Relaxed structures: P4/nmm SnO(001) on Aem2 Bi2TeO5(100)

3 cells of SnO(001) on 1 of Bi2TeO5(100), with [110] along [001]; the film is strained by +2.3% and +2.0% in the plane and −0.6% along its normal. The learned potential PET-MAD placed the film on the substrate, for up to three pairs of terminations. DFT then relaxed up to 6 Å on each side of the interface, with the rest of the substrate held and the rest of the film rigid, and the same atoms of each slab alone.

The interface (16 Bi, 70 O, 30 Sn and 8 Te atoms), relaxed in r2SCAN+rVV10:
124
Lattice="5.4944 0 0 2.7472 8.2197 0 0 0 60.48" pbc="T T F"
O 1.599 2.393 7.487
O 7.108 5.812 7.489
Bi 5.737 4.11 8.07
Te 2.973 1.324 8.184
Te 2.977 6.899 8.182
O 4.063 2.601 9.025
O 4.079 5.635 9.028
O 2.122 0.672 9.715
O 7.615 7.555 9.709
O 6.392 4.103 10.008
Bi 2.832 4.109 11.047
Bi 5.724 1.394 11.172
Bi 5.724 6.827 11.173
O 1.771 2.643 12.224
O 7.265 5.577 12.224
O 1.351 0 12.433
O 4.098 0 12.433
O 4.518 2.643 12.643
O 4.518 5.577 12.643
Bi 2.979 1.397 13.696
Bi 2.979 6.823 13.696
Bi 5.573 4.11 13.822
O 3.633 4.11 14.843
O 4.872 0.735 15.165
O 4.872 7.485 15.165
O 1.323 2.611 15.845
O 6.817 5.608 15.845
Te 5.772 1.31 16.689
Te 5.772 6.91 16.689
Bi 2.903 4.11 16.772
O 4.426 2.386 17.437
O 4.426 5.833 17.437
O 1.679 2.386 18.951
O 7.174 5.833 18.951
Bi 5.65 4.11 19.616
Te 3.025 1.31 19.699
Te 3.025 6.91 19.699
O 4.07 2.611 20.543
O 4.07 5.608 20.543
O 2.125 0.735 21.223
O 7.62 7.485 21.223
O 6.38 4.11 21.545
Bi 2.825 4.11 22.566
Bi 5.727 1.397 22.692
Bi 5.727 6.823 22.692
O 1.771 2.643 23.745
O 7.265 5.577 23.745
O 1.351 0 23.955
O 4.098 0 23.955
O 4.516 2.655 24.155
O 4.525 5.565 24.159
Bi 2.984 1.393 25.208
Bi 2.985 6.825 25.212
Bi 5.573 4.107 25.334
O 3.64 4.104 26.372
O 4.975 0.736 26.556
O 4.94 7.487 26.624
O 1.353 2.622 27.422
O 6.907 5.637 27.387
Te 5.75 1.293 28.156
Te 5.784 6.911 28.183
Bi 2.977 4.106 28.303
O 4.336 2.309 28.824
O 4.449 5.815 28.882
Sn 5.468 3.966 31.442
Sn 2.547 1.238 31.464
Sn 2.536 6.694 31.462
O 4.048 2.593 32.475
O 4.033 5.333 32.464
O 3.806 8.055 32.576
O 6.554 8.091 32.59
O 1.311 2.578 32.696
O 6.79 5.346 32.696
Sn 5.297 1.227 33.702
Sn 2.692 3.965 33.706
Sn 5.288 6.698 33.699
Sn 2.627 1.21 36.178
Sn 5.375 3.95 36.178
Sn 2.627 6.69 36.178
O 1.254 2.58 37.306
O 4 2.579 37.305
O 4.001 5.32 37.306
O 6.747 5.319 37.305
O 4 8.059 37.305
O 6.748 8.06 37.306
Sn 5.374 1.211 38.432
Sn 2.627 3.951 38.432
Sn 5.374 6.691 38.432
Sn 2.627 1.21 40.92
Sn 5.375 3.95 40.92
Sn 2.627 6.69 40.92
O 1.254 2.58 42.048
O 4 2.579 42.047
O 4.001 5.32 42.048
O 6.747 5.319 42.047
O 4 8.059 42.047
O 6.748 8.06 42.048
Sn 5.374 1.211 43.173
Sn 2.627 3.951 43.173
Sn 5.374 6.691 43.173
Sn 2.627 1.21 45.661
Sn 5.375 3.95 45.661
Sn 2.627 6.69 45.661
O 1.254 2.58 46.789
O 4 2.579 46.788
O 4.001 5.32 46.789
O 6.747 5.319 46.788
O 4 8.059 46.788
O 6.748 8.06 46.789
Sn 5.374 1.211 47.915
Sn 2.627 3.951 47.915
Sn 5.374 6.691 47.915
Sn 2.634 1.22 50.549
Sn 5.381 3.96 50.549
Sn 2.634 6.7 50.549
O 1.259 2.59 51.679
O 4.005 2.59 51.678
O 4.006 5.33 51.679
O 6.752 5.33 51.678
O 4.005 8.069 51.678
O 6.753 8.069 51.679
Sn 5.381 1.221 52.81
Sn 2.634 3.961 52.81
Sn 5.381 6.701 52.81

The strained slab of P4/nmm SnO(001) alone (30 O and 30 Sn atoms), relaxed in r2SCAN+rVV10:
60
Lattice="5.4944 0 0 2.7472 8.2197 0 0 0 34.56" pbc="T T F"
Sn 2.634 1.196 6.592
Sn 5.382 3.935 6.595
Sn 2.634 6.676 6.592
O 1.264 2.568 7.722
O 4.005 2.566 7.724
O 4.007 5.306 7.721
O 6.757 5.304 7.724
O 4.01 8.043 7.724
O 6.754 8.045 7.72
Sn 5.382 1.196 8.847
Sn 2.636 3.937 8.853
Sn 5.383 6.674 8.85
Sn 2.632 1.192 11.412
Sn 5.38 3.932 11.412
Sn 2.632 6.672 11.412
O 1.259 2.562 12.54
O 4.005 2.561 12.539
O 4.006 5.301 12.54
O 6.752 5.301 12.539
O 4.005 8.041 12.539
O 6.753 8.041 12.54
Sn 5.379 1.193 13.665
Sn 2.632 3.933 13.665
Sn 5.379 6.672 13.665
Sn 2.632 1.192 16.153
Sn 5.38 3.932 16.153
Sn 2.632 6.672 16.153
O 1.259 2.562 17.281
O 4.005 2.561 17.28
O 4.006 5.301 17.281
O 6.752 5.301 17.28
O 4.005 8.041 17.28
O 6.753 8.041 17.281
Sn 5.379 1.193 18.407
Sn 2.632 3.933 18.407
Sn 5.379 6.672 18.407
Sn 2.632 1.192 20.895
Sn 5.38 3.932 20.895
Sn 2.632 6.672 20.895
O 1.259 2.562 22.023
O 4.005 2.561 22.021
O 4.006 5.301 22.023
O 6.752 5.301 22.021
O 4.005 8.041 22.021
O 6.753 8.041 22.023
Sn 5.379 1.193 23.148
Sn 2.632 3.933 23.148
Sn 5.379 6.672 23.148
Sn 2.639 1.202 25.783
Sn 5.386 3.942 25.783
Sn 2.639 6.681 25.783
O 1.264 2.571 26.912
O 4.01 2.571 26.911
O 4.011 5.311 26.912
O 6.757 5.311 26.911
O 4.01 8.051 26.911
O 6.758 8.051 26.912
Sn 5.386 1.202 28.043
Sn 2.639 3.942 28.043
Sn 5.386 6.682 28.043
